Relaxed structures from a DFT study of Cl at the coincidence interface of Mo(110) with Ta-terminated WC-type TaN(0001)

They can include metastable forms and reference structures, such as a clean host or a free molecule. Learned potentials proposed many of the starting structures, and made any amorphous part.

A periodic cell (ClMo89N42Ta56), relaxed in r2SCAN with the first 43 atoms held:
188
Lattice="0 7.7175 0 -13.6428 0 0 -0.8689 -1.413 24.5561" pbc="T T T"
Mo -1.758 2.197 0.004
N -2.921 0.584 20.647
N -0.978 2.755 20.648
N -3.889 3.339 20.65
N -1.952 5.534 20.647
N -7.773 -1.166 20.66
N -10.701 -0.664 20.681
N -13.643 -0.034 20.654
N -5.828 1.098 20.654
N -8.746 1.564 20.668
N -11.68 2.104 20.679
N -6.8 3.826 20.656
N -9.723 4.302 20.677
N -12.662 4.89 20.669
N -4.857 6.083 20.653
Ta -3.247 -0.994 22.13
Ta -6.16 -0.54 22.134
Ta -9.056 -0.163 22.14
Ta -11.999 0.39 22.127
Ta -1.297 1.133 22.113
Ta -4.219 1.757 22.135
Ta -7.124 2.152 22.134
Ta -10.029 2.562 22.143
Ta -12.984 3.204 22.12
Ta -2.275 3.939 22.121
Ta -5.192 4.478 22.135
Ta -8.088 4.849 22.136
Ta -11.01 5.319 22.138
Ta -13.963 6.031 22.116
Mo -5.319 0.777 24.472
Mo -13.533 0.854 24.507
Mo -8.064 0.914 24.455
Mo -10.793 0.975 24.521
Mo -3.522 3.332 24.538
Mo -14.448 3.413 24.513
Mo -6.231 3.389 24.458
Mo -11.696 3.512 24.545
Mo -8.98 3.528 24.464
Mo -4.416 5.9 24.501
Mo -12.614 6.034 24.532
Mo -7.147 6.01 24.453
Mo -1.721 5.962 24.546
Mo -9.89 6.125 24.488
Mo -8.108 1.009 2.146
Mo -5.393 0.98 2.137
Mo -6.296 3.564 2.131
Mo -7.204 6.148 2.137
Mo -13.564 0.98 2.217
Mo -10.839 1.012 2.186
Mo -2.663 0.962 2.18
Mo -3.577 3.538 2.166
Mo -0.832 3.541 2.205
Mo -11.753 3.578 2.201
Mo -9.014 3.584 2.162
Mo -12.662 6.139 2.219
Mo -4.486 6.117 2.15
Mo -1.746 6.108 2.189
Mo -9.925 6.159 2.172
Mo -12.657 2.272 4.416
Mo -9.93 2.285 4.406
Mo -7.216 2.28 4.385
Mo -4.493 2.265 4.38
Mo -1.763 2.266 4.401
Mo -13.574 4.845 4.41
Mo -5.404 4.844 4.378
Mo -2.671 4.832 4.395
Mo -10.836 4.851 4.41
Mo -8.119 4.855 4.391
Mo -11.745 7.42 4.414
Mo -9.028 7.432 4.403
Mo -6.311 7.421 4.381
Mo -3.583 7.406 4.387
Mo -0.848 7.417 4.41
Mo -13.568 0.985 6.627
Mo -5.409 0.975 6.627
Mo -2.677 0.98 6.618
Mo -3.595 3.549 6.615
Mo -11.757 3.563 6.646
Mo -6.312 3.552 6.631
Mo -0.843 3.55 6.62
Mo -12.658 6.13 6.639
Mo -9.935 6.143 6.648
Mo -7.221 6.132 6.64
Mo -4.502 6.121 6.618
Mo -1.765 6.123 6.62
Mo -10.846 0.987 6.659
Mo -8.128 0.99 6.652
Mo -9.04 3.562 6.656
Mo -3.599 -0.329 8.831
Mo -0.887 -0.283 8.784
Mo -4.508 2.237 8.843
Mo -1.766 2.253 8.806
Mo -13.59 4.832 8.845
Mo -2.687 4.8 8.818
Mo -11.752 -0.278 8.898
Mo -9.038 -0.277 8.912
Mo -6.317 -0.32 8.877
Mo -12.664 2.302 8.866
Mo -9.932 2.286 8.894
Mo -7.215 2.265 8.89
Mo -8.11 4.841 8.888
Mo -5.416 4.825 8.861
Mo -10.801 4.866 8.883
Cl -13.059 6.253 10.792
Mo -2.703 0.927 11.018
Mo -3.605 3.453 11.025
Mo -1.871 6.084 11.03
Mo -5.384 0.876 11.092
Mo -13.561 1.016 11.081
Mo -8.101 1.017 11.137
Mo -10.84 1.16 11.133
Mo -0.903 3.435 11.083
Mo -6.287 3.487 11.117
Mo -9.032 3.63 11.134
Mo -11.76 3.725 11.059
Mo -4.499 6.014 11.062
Mo -7.217 6.106 11.126
Mo -9.911 6.235 11.107
Ta -10.999 5.323 13.445
Ta -13.912 5.99 13.418
Ta -6.166 -0.5 13.459
Ta -9.058 -0.126 13.455
Ta -11.969 0.397 13.49
Ta -1.28 1.079 13.473
Ta -4.214 1.758 13.457
Ta -7.127 2.196 13.463
Ta -10.02 2.587 13.463
Ta -12.98 3.16 13.462
Ta -2.277 3.907 13.47
Ta -5.194 4.506 13.457
Ta -8.09 4.883 13.462
Ta -3.236 6.705 13.455
N -10.683 -0.655 14.927
N -13.628 -0.057 14.921
N -2.916 0.578 14.939
N -5.824 1.112 14.94
N -8.741 1.582 14.938
N -11.67 2.103 14.923
N -0.97 2.739 14.931
N -3.884 3.341 14.94
N -6.796 3.842 14.943
N -9.72 4.322 14.924
N -12.653 4.869 14.916
N -1.915 5.53 14.917
N -4.851 6.091 14.937
N -7.768 6.569 14.937
Ta -1.286 1.078 16.35
Ta -12.979 3.25 16.349
Ta -2.258 3.852 16.349
Ta -11.028 5.438 16.348
Ta -13.949 6.022 16.338
Ta -3.23 6.615 16.348
Ta -6.154 -0.566 16.353
Ta -9.077 -0.063 16.354
Ta -12.001 0.479 16.354
Ta -4.209 1.656 16.352
Ta -7.129 2.175 16.356
Ta -10.053 2.685 16.354
Ta -5.181 4.408 16.353
Ta -8.104 4.914 16.355
N -10.702 -0.623 17.799
N -13.629 -0.042 17.791
N -2.91 0.547 17.792
N -5.83 1.085 17.797
N -8.753 1.594 17.8
N -11.678 2.141 17.797
N -0.961 2.732 17.792
N -3.883 3.306 17.794
N -6.803 3.828 17.798
N -9.729 4.343 17.799
N -12.655 4.907 17.791
N -1.932 5.502 17.789
N -4.856 6.058 17.794
N -7.778 6.568 17.799
Ta -3.238 -1.101 19.234
Ta -6.159 -0.572 19.239
Ta -9.082 -0.07 19.244
Ta -12.006 0.483 19.241
Ta -1.289 1.085 19.232
Ta -4.212 1.655 19.237
Ta -7.132 2.167 19.241
Ta -10.057 2.679 19.246
Ta -12.981 3.255 19.238
Ta -2.264 3.855 19.233
Ta -5.185 4.404 19.238
Ta -8.107 4.906 19.242
Ta -11.032 5.435 19.244
Ta -13.957 6.029 19.233

A periodic cell (ClMo89N42Ta56), relaxed in r2SCAN with the first 43 atoms held:
188
Lattice="0 7.7175 0 -13.6428 0 0 -0.8689 -1.413 24.5561" pbc="T T T"
Mo -1.758 2.197 0.004
N -2.921 0.584 20.647
N -0.978 2.755 20.648
N -3.889 3.339 20.65
N -1.952 5.534 20.647
N -7.773 -1.166 20.66
N -10.701 -0.664 20.681
N -13.643 -0.034 20.654
N -5.828 1.098 20.654
N -8.746 1.564 20.668
N -11.68 2.104 20.679
N -6.8 3.826 20.656
N -9.723 4.302 20.677
N -12.662 4.89 20.669
N -4.857 6.083 20.653
Ta -3.247 -0.994 22.13
Ta -6.16 -0.54 22.134
Ta -9.056 -0.163 22.14
Ta -11.999 0.39 22.127
Ta -1.297 1.133 22.113
Ta -4.219 1.757 22.135
Ta -7.124 2.152 22.134
Ta -10.029 2.562 22.143
Ta -12.984 3.204 22.12
Ta -2.275 3.939 22.121
Ta -5.192 4.478 22.135
Ta -8.088 4.849 22.136
Ta -11.01 5.319 22.138
Ta -13.963 6.031 22.116
Mo -5.319 0.777 24.472
Mo -13.533 0.854 24.507
Mo -8.064 0.914 24.455
Mo -10.793 0.975 24.521
Mo -3.522 3.332 24.538
Mo -14.448 3.413 24.513
Mo -6.231 3.389 24.458
Mo -11.696 3.512 24.545
Mo -8.98 3.528 24.464
Mo -4.416 5.9 24.501
Mo -12.614 6.034 24.532
Mo -7.147 6.01 24.453
Mo -1.721 5.962 24.546
Mo -9.89 6.125 24.488
Mo -8.105 1.003 2.146
Mo -5.387 0.974 2.136
Mo -6.295 3.558 2.131
Mo -7.198 6.141 2.133
Mo -4.484 6.111 2.149
Mo -13.563 0.975 2.216
Mo -10.837 1.007 2.181
Mo -2.662 0.958 2.174
Mo -3.573 3.534 2.166
Mo -0.829 3.536 2.199
Mo -11.749 3.572 2.2
Mo -9.009 3.58 2.156
Mo -12.655 6.132 2.211
Mo -1.743 6.104 2.189
Mo -9.921 6.152 2.169
Mo -12.649 2.265 4.406
Mo -9.92 2.272 4.4
Mo -7.204 2.268 4.379
Mo -4.488 2.257 4.377
Mo -1.754 2.255 4.402
Mo -13.57 4.836 4.405
Mo -10.827 4.842 4.406
Mo -8.113 4.848 4.392
Mo -5.395 4.835 4.379
Mo -2.668 4.825 4.391
Mo -11.736 7.407 4.413
Mo -9.013 7.42 4.392
Mo -6.303 7.412 4.379
Mo -3.577 7.398 4.384
Mo -0.846 7.405 4.397
Mo -13.559 0.977 6.619
Mo -10.83 0.974 6.637
Mo -8.121 0.965 6.647
Mo -5.393 0.96 6.625
Mo -2.674 0.964 6.612
Mo -11.738 3.546 6.636
Mo -9.006 3.545 6.63
Mo -6.302 3.536 6.632
Mo -3.584 3.536 6.614
Mo -0.844 3.541 6.613
Mo -12.654 6.124 6.614
Mo -7.209 6.115 6.646
Mo -4.492 6.106 6.619
Mo -1.757 6.113 6.615
Mo -9.929 6.11 6.662
Mo -3.579 -0.356 8.84
Mo -0.848 -0.325 8.802
Mo -4.492 2.226 8.848
Mo -1.759 2.221 8.808
Mo -12.659 2.253 8.804
Mo -2.674 4.802 8.815
Mo -13.578 4.864 8.788
Mo -11.739 -0.296 8.861
Mo -9.008 -0.312 8.895
Mo -6.296 -0.334 8.878
Mo -7.191 2.238 8.879
Mo -9.88 2.294 8.866
Mo -8.111 4.836 8.9
Mo -5.399 4.798 8.863
Mo -10.833 4.853 8.857
Mo -2.686 0.873 11.023
Mo -3.58 3.435 11.033
Mo -0.964 3.538 11.033
Mo -1.762 6.057 11.05
Mo -12.636 6.175 11.028
Mo -13.6 0.844 11.064
Mo -5.366 0.866 11.099
Mo -8.107 0.977 11.128
Mo -10.807 1.1 11.083
Cl -12.185 3.144 11.087
Mo -6.294 3.464 11.113
Mo -8.992 3.592 11.11
Mo -4.477 5.99 11.063
Mo -7.182 6.09 11.127
Mo -9.937 6.185 11.113
Ta -6.169 -0.508 13.458
Ta -9.066 -0.136 13.454
Ta -11.991 0.388 13.469
Ta -1.306 1.119 13.479
Ta -4.226 1.773 13.457
Ta -7.131 2.182 13.46
Ta -10.026 2.583 13.462
Ta -12.961 3.234 13.458
Ta -2.261 3.929 13.466
Ta -5.2 4.503 13.454
Ta -8.104 4.877 13.452
Ta -11.016 5.361 13.48
Ta -13.949 6.008 13.473
Ta -3.252 6.72 13.462
N -10.701 -0.651 14.925
N -13.641 -0.035 14.929
N -2.921 0.59 14.941
N -5.83 1.113 14.939
N -8.752 1.587 14.929
N -11.682 2.11 14.923
N -0.955 2.76 14.931
N -3.888 3.349 14.937
N -6.803 3.841 14.935
N -9.718 4.323 14.93
N -12.663 4.89 14.931
N -1.951 5.536 14.941
N -4.86 6.094 14.939
N -7.777 6.569 14.935
Ta -6.162 -0.563 16.353
Ta -9.084 -0.059 16.353
Ta -12.01 0.49 16.354
Ta -1.29 1.091 16.353
Ta -4.215 1.663 16.353
Ta -7.135 2.177 16.353
Ta -10.059 2.69 16.354
Ta -12.981 3.258 16.355
Ta -2.264 3.86 16.354
Ta -5.188 4.411 16.352
Ta -8.109 4.916 16.353
Ta -11.032 5.441 16.356
Ta -13.96 6.034 16.354
Ta -3.242 6.623 16.353
N -10.707 -0.617 17.8
N -13.634 -0.033 17.795
N -2.915 0.553 17.794
N -5.834 1.088 17.796
N -8.758 1.597 17.799
N -11.683 2.145 17.799
N -0.963 2.739 17.795
N -3.888 3.311 17.795
N -6.808 3.829 17.797
N -9.732 4.346 17.801
N -12.658 4.912 17.799
N -1.94 5.507 17.795
N -4.862 6.06 17.796
N -7.783 6.571 17.798
Ta -3.242 -1.098 19.236
Ta -6.161 -0.57 19.239
Ta -9.084 -0.068 19.244
Ta -12.008 0.486 19.242
Ta -1.292 1.088 19.234
Ta -4.215 1.657 19.237
Ta -7.135 2.168 19.24
Ta -10.059 2.68 19.246
Ta -12.983 3.258 19.241
Ta -2.267 3.857 19.235
Ta -5.188 4.405 19.238
Ta -8.109 4.907 19.242
Ta -11.034 5.437 19.246
Ta -13.959 6.032 19.237

A periodic cell (ClMo89N42Ta56), relaxed in r2SCAN with the first 43 atoms held:
188
Lattice="0 7.7175 0 -13.6428 0 0 -0.8689 -1.413 24.5561" pbc="T T T"
Mo -1.758 2.197 0.004
N -2.921 0.584 20.647
N -0.978 2.755 20.648
N -3.889 3.339 20.65
N -1.952 5.534 20.647
N -7.773 -1.166 20.66
N -10.701 -0.664 20.681
N -13.643 -0.034 20.654
N -5.828 1.098 20.654
N -8.746 1.564 20.668
N -11.68 2.104 20.679
N -6.8 3.826 20.656
N -9.723 4.302 20.677
N -12.662 4.89 20.669
N -4.857 6.083 20.653
Ta -3.247 -0.994 22.13
Ta -6.16 -0.54 22.134
Ta -9.056 -0.163 22.14
Ta -11.999 0.39 22.127
Ta -1.297 1.133 22.113
Ta -4.219 1.757 22.135
Ta -7.124 2.152 22.134
Ta -10.029 2.562 22.143
Ta -12.984 3.204 22.12
Ta -2.275 3.939 22.121
Ta -5.192 4.478 22.135
Ta -8.088 4.849 22.136
Ta -11.01 5.319 22.138
Ta -13.963 6.031 22.116
Mo -5.319 0.777 24.472
Mo -13.533 0.854 24.507
Mo -8.064 0.914 24.455
Mo -10.793 0.975 24.521
Mo -3.522 3.332 24.538
Mo -14.448 3.413 24.513
Mo -6.231 3.389 24.458
Mo -11.696 3.512 24.545
Mo -8.98 3.528 24.464
Mo -4.416 5.9 24.501
Mo -12.614 6.034 24.532
Mo -7.147 6.01 24.453
Mo -1.721 5.962 24.546
Mo -9.89 6.125 24.488
Mo -8.103 1.014 2.147
Mo -5.386 0.987 2.137
Mo -6.292 3.57 2.13
Mo -4.482 6.125 2.148
Mo -7.197 6.152 2.133
Mo -13.562 0.989 2.216
Mo -10.835 1.019 2.181
Mo -2.659 0.969 2.177
Mo -3.571 3.546 2.168
Mo -0.825 3.549 2.198
Mo -11.748 3.584 2.201
Mo -9.009 3.589 2.156
Mo -12.658 6.146 2.214
Mo -1.741 6.116 2.188
Mo -9.921 6.163 2.171
Mo -12.651 2.289 4.408
Mo -9.921 2.299 4.404
Mo -7.204 2.292 4.383
Mo -4.487 2.278 4.379
Mo -1.753 2.283 4.401
Mo -2.667 4.848 4.387
Mo -13.566 4.859 4.413
Mo -10.822 4.864 4.401
Mo -8.108 4.867 4.388
Mo -5.394 4.856 4.378
Mo -11.733 7.434 4.404
Mo -9.011 7.441 4.392
Mo -6.301 7.432 4.379
Mo -3.572 7.418 4.389
Mo -0.838 7.432 4.408
Mo -13.558 1.004 6.62
Mo -10.822 1.013 6.63
Mo -8.109 1.007 6.641
Mo -5.397 0.997 6.628
Mo -2.673 1.007 6.61
Mo -11.742 3.573 6.644
Mo -9.015 3.582 6.649
Mo -6.301 3.572 6.634
Mo -3.575 3.573 6.615
Mo -0.837 3.581 6.615
Mo -12.641 6.146 6.62
Mo -7.203 6.147 6.637
Mo -4.488 6.142 6.622
Mo -9.928 6.152 6.647
Mo -1.745 6.16 6.627
Mo -3.572 -0.312 8.831
Mo -0.84 -0.291 8.771
Mo -11.727 -0.218 8.834
Mo -12.657 2.327 8.847
Mo -4.49 2.269 8.839
Mo -1.732 2.296 8.791
Mo -2.664 4.847 8.82
Mo -13.563 4.882 8.818
Mo -9.005 -0.271 8.881
Mo -6.303 -0.292 8.88
Mo -9.927 2.326 8.886
Mo -7.205 2.281 8.894
Mo -5.399 4.838 8.857
Mo -10.82 4.887 8.871
Mo -8.107 4.874 8.898
Mo -2.731 0.972 11.004
Mo -3.568 3.486 11.018
Mo -1.777 6.04 11.044
Mo -12.634 6.237 10.994
Mo -5.36 0.897 11.089
Mo -8.132 1.022 11.129
Mo -10.824 1.135 11.065
Mo -6.279 3.492 11.115
Mo -0.838 3.628 11.063
Mo -11.764 3.698 11.074
Mo -9.019 3.65 11.133
Mo -4.481 6.031 11.051
Mo -7.187 6.118 11.128
Mo -9.949 6.254 11.11
Cl -13.911 0.572 11.378
Ta -12.01 0.334 13.435
Ta -10.036 2.574 13.446
Ta -10.999 5.316 13.447
Ta -6.161 -0.499 13.454
Ta -9.066 -0.134 13.454
Ta -1.308 1.099 13.507
Ta -4.208 1.753 13.454
Ta -7.134 2.197 13.453
Ta -12.955 3.159 13.501
Ta -2.258 3.871 13.476
Ta -5.187 4.498 13.454
Ta -8.095 4.894 13.456
Ta -13.957 5.915 13.484
Ta -3.242 6.678 13.47
N -10.705 -0.651 14.904
N -13.636 -0.081 14.93
N -2.913 0.574 14.945
N -5.825 1.11 14.934
N -8.746 1.578 14.929
N -11.664 2.09 14.921
N -3.891 3.333 14.941
N -6.799 3.841 14.935
N -9.719 4.313 14.921
N -12.654 4.858 14.925
N -1.954 5.507 14.948
N -4.856 6.086 14.939
N -7.772 6.57 14.935
N -0.973 2.721 14.953
Ta -9.081 -0.065 16.35
Ta -12.006 0.474 16.346
Ta -10.054 2.679 16.349
Ta -11.031 5.433 16.346
Ta -6.16 -0.568 16.352
Ta -1.289 1.07 16.364
Ta -4.214 1.652 16.355
Ta -7.133 2.172 16.351
Ta -12.979 3.237 16.361
Ta -2.268 3.841 16.361
Ta -5.188 4.403 16.353
Ta -8.107 4.912 16.351
Ta -13.958 6.013 16.357
Ta -3.24 6.609 16.356
N -10.706 -0.625 17.794
N -13.629 -0.047 17.795
N -2.914 0.543 17.798
N -5.834 1.083 17.796
N -8.756 1.591 17.797
N -11.678 2.133 17.797
N -0.963 2.726 17.8
N -3.889 3.302 17.797
N -6.808 3.825 17.796
N -9.731 4.34 17.796
N -12.654 4.902 17.797
N -1.939 5.497 17.797
N -4.861 6.054 17.796
N -7.781 6.566 17.796
Ta -3.241 -1.103 19.238
Ta -6.161 -0.573 19.239
Ta -9.083 -0.071 19.243
Ta -12.006 0.48 19.241
Ta -1.291 1.082 19.237
Ta -4.215 1.653 19.239
Ta -7.135 2.166 19.24
Ta -10.058 2.677 19.245
Ta -12.981 3.252 19.242
Ta -2.267 3.852 19.238
Ta -5.188 4.402 19.239
Ta -8.109 4.904 19.241
Ta -11.033 5.433 19.244
Ta -13.958 6.026 19.239

A periodic cell (ClMo89N42Ta56), relaxed in r2SCAN with the first 43 atoms held:
188
Lattice="0 7.7175 0 -13.6428 0 0 -0.8689 -1.413 24.5561" pbc="T T T"
Mo -1.758 2.197 0.004
N -2.921 0.584 20.647
N -0.978 2.755 20.648
N -3.889 3.339 20.65
N -1.952 5.534 20.647
N -7.773 -1.166 20.66
N -10.701 -0.664 20.681
N -13.643 -0.034 20.654
N -5.828 1.098 20.654
N -8.746 1.564 20.668
N -11.68 2.104 20.679
N -6.8 3.826 20.656
N -9.723 4.302 20.677
N -12.662 4.89 20.669
N -4.857 6.083 20.653
Ta -3.247 -0.994 22.13
Ta -6.16 -0.54 22.134
Ta -9.056 -0.163 22.14
Ta -11.999 0.39 22.127
Ta -1.297 1.133 22.113
Ta -4.219 1.757 22.135
Ta -7.124 2.152 22.134
Ta -10.029 2.562 22.143
Ta -12.984 3.204 22.12
Ta -2.275 3.939 22.121
Ta -5.192 4.478 22.135
Ta -8.088 4.849 22.136
Ta -11.01 5.319 22.138
Ta -13.963 6.031 22.116
Mo -5.319 0.777 24.472
Mo -13.533 0.854 24.507
Mo -8.064 0.914 24.455
Mo -10.793 0.975 24.521
Mo -3.522 3.332 24.538
Mo -14.448 3.413 24.513
Mo -6.231 3.389 24.458
Mo -11.696 3.512 24.545
Mo -8.98 3.528 24.464
Mo -4.416 5.9 24.501
Mo -12.614 6.034 24.532
Mo -7.147 6.01 24.453
Mo -1.721 5.962 24.546
Mo -9.89 6.125 24.488
Mo -8.1 1.01 2.145
Mo -5.383 0.983 2.139
Mo -6.291 3.565 2.131
Mo -7.193 6.149 2.137
Mo -13.56 0.984 2.215
Mo -10.831 1.013 2.18
Mo -2.655 0.964 2.175
Mo -3.571 3.54 2.166
Mo -0.828 3.546 2.199
Mo -11.746 3.577 2.201
Mo -9.005 3.586 2.157
Mo -12.653 6.141 2.213
Mo -4.48 6.118 2.15
Mo -1.74 6.111 2.187
Mo -9.918 6.159 2.171
Mo -12.643 2.281 4.4
Mo -9.912 2.285 4.401
Mo -7.2 2.282 4.384
Mo -4.483 2.269 4.376
Mo -1.748 2.276 4.407
Mo -5.386 4.842 4.386
Mo -2.66 4.841 4.396
Mo -13.561 4.85 4.403
Mo -10.818 4.856 4.403
Mo -8.104 4.857 4.389
Mo -11.732 7.427 4.408
Mo -9.007 7.433 4.395
Mo -6.298 7.424 4.381
Mo -3.571 7.412 4.384
Mo -0.836 7.42 4.405
Mo -13.558 0.982 6.626
Mo -10.822 0.998 6.642
Mo -8.104 0.993 6.646
Mo -5.382 0.987 6.631
Mo -2.662 0.996 6.605
Mo -11.737 3.571 6.633
Mo -9.009 3.569 6.643
Mo -6.291 3.555 6.645
Mo -3.562 3.57 6.633
Mo -0.825 3.561 6.611
Mo -12.636 6.136 6.619
Mo -9.912 6.144 6.644
Mo -7.2 6.133 6.644
Mo -4.487 6.13 6.613
Mo -1.744 6.132 6.613
Mo -3.557 -0.341 8.79
Mo -0.815 -0.277 8.781
Mo -12.64 2.309 8.829
Mo -1.733 2.257 8.807
Mo -2.649 4.817 8.825
Mo -13.575 4.872 8.812
Mo -11.736 -0.26 8.853
Mo -9.005 -0.286 8.901
Mo -6.295 -0.312 8.871
Mo -4.475 2.239 8.854
Mo -9.905 2.305 8.885
Mo -7.197 2.268 8.891
Mo -5.373 4.812 8.865
Mo -10.817 4.872 8.86
Mo -8.101 4.858 8.905
Mo -2.656 0.855 10.997
Mo -13.531 1.073 11.041
Mo -3.555 3.409 11.04
Mo -11.763 3.682 11.045
Mo -4.47 6.006 11.023
Mo -12.62 6.219 11.01
Mo -5.352 0.878 11.076
Mo -8.091 0.997 11.132
Mo -10.825 1.126 11.089
Mo -0.879 3.445 11.07
Mo -6.266 3.474 11.12
Mo -9.014 3.633 11.13
Mo -7.151 6.088 11.131
Mo -9.961 6.248 11.115
Cl -1.92 6.309 11.466
Ta -9.064 -0.128 13.45
Ta -10.035 2.591 13.447
Ta -11.012 5.319 13.449
Ta -6.157 -0.508 13.453
Ta -12 0.362 13.453
Ta -1.297 1.121 13.496
Ta -4.225 1.739 13.463
Ta -7.129 2.192 13.455
Ta -12.978 3.188 13.454
Ta -2.303 3.838 13.514
Ta -5.184 4.49 13.452
Ta -8.092 4.891 13.454
Ta -13.976 6 13.459
Ta -3.256 6.705 13.496
N -10.701 -0.655 14.911
N -13.637 -0.053 14.928
N -5.832 1.107 14.94
N -8.749 1.583 14.926
N -11.682 2.105 14.902
N -0.976 2.732 14.949
N -6.802 3.842 14.936
N -9.723 4.32 14.919
N -12.67 4.89 14.9
N -1.962 5.512 14.95
N -4.856 6.09 14.938
N -7.772 6.57 14.93
N -2.925 0.574 14.954
N -3.903 3.328 14.958
Ta -9.085 -0.062 16.348
Ta -12.008 0.482 16.346
Ta -10.061 2.685 16.345
Ta -12.984 3.252 16.347
Ta -11.034 5.439 16.345
Ta -13.962 6.024 16.349
Ta -6.165 -0.567 16.354
Ta -1.291 1.076 16.364
Ta -4.222 1.652 16.362
Ta -7.139 2.174 16.352
Ta -2.27 3.849 16.366
Ta -5.194 4.405 16.356
Ta -8.111 4.914 16.35
Ta -3.243 6.614 16.364
N -10.708 -0.621 17.793
N -13.632 -0.042 17.793
N -2.916 0.547 17.8
N -5.838 1.084 17.798
N -8.76 1.594 17.795
N -11.683 2.141 17.792
N -0.963 2.732 17.797
N -3.892 3.305 17.8
N -6.811 3.827 17.797
N -9.734 4.342 17.795
N -12.659 4.908 17.791
N -1.94 5.501 17.797
N -4.864 6.056 17.799
N -7.785 6.569 17.796
Ta -3.243 -1.101 19.24
Ta -6.163 -0.572 19.24
Ta -9.085 -0.07 19.242
Ta -12.008 0.483 19.24
Ta -1.292 1.085 19.237
Ta -4.217 1.654 19.241
Ta -7.137 2.167 19.24
Ta -10.06 2.679 19.243
Ta -12.983 3.255 19.238
Ta -2.267 3.854 19.239
Ta -5.19 4.403 19.24
Ta -8.111 4.906 19.241
Ta -11.035 5.436 19.242
Ta -13.958 6.029 19.237
